Relaxed crystal structures

CePt2In6Sn (I4/mmm), relaxed in r2SCAN+rVV10:
{"group": "I4/mmm", "cell": {"a": 4.59, "c": 21.939}, "sites": [["Ce", "2a", 0, 0, 0], ["Pt", "4e", 0, 0, 0.1754], ["In", "4d", 0, 0.5, 0.25], ["In", "8g", 0, 0.5, 0.109], ["Sn", "2b", 0, 0, 0.5]]}

RhIn3 (P42/mnm), relaxed in r2SCAN+rVV10:
{"group": "P4_2/mnm", "cell": {"a": 7, "c": 7.14}, "sites": [["Rh", "4f", 0.1551, 0.1551, 0], ["In", "4c", 0, 0.5, 0], ["In", "8j", 0.3485, 0.3485, 0.2569]]}

CePd2In6Sn (I4/mmm), relaxed in r2SCAN+rVV10:
{"group": "I4/mmm", "cell": {"a": 4.578, "c": 22.022}, "sites": [["Ce", "2a", 0, 0, 0], ["Pd", "4e", 0, 0, 0.1753], ["In", "4d", 0, 0.5, 0.25], ["In", "8g", 0, 0.5, 0.1095], ["Sn", "2b", 0, 0, 0.5]]}

PrPt2In6Sn (I4/mmm), relaxed in r2SCAN+rVV10:
{"group": "I4/mmm", "cell": {"a": 4.602, "c": 21.954}, "sites": [["Pr", "2a", 0, 0, 0], ["Pt", "4e", 0, 0, 0.1756], ["In", "4d", 0, 0.5, 0.25], ["In", "8g", 0, 0.5, 0.1099], ["Sn", "2b", 0, 0, 0.5]]}

CePt2In6Pb (I4/mmm), relaxed in r2SCAN+rVV10:
{"group": "I4/mmm", "cell": {"a": 4.606, "c": 22.125}, "sites": [["Ce", "2a", 0, 0, 0], ["Pt", "4e", 0, 0, 0.1764], ["In", "4d", 0, 0.5, 0.25], ["In", "8g", 0, 0.5, 0.1106], ["Pb", "2b", 0, 0, 0.5]]}
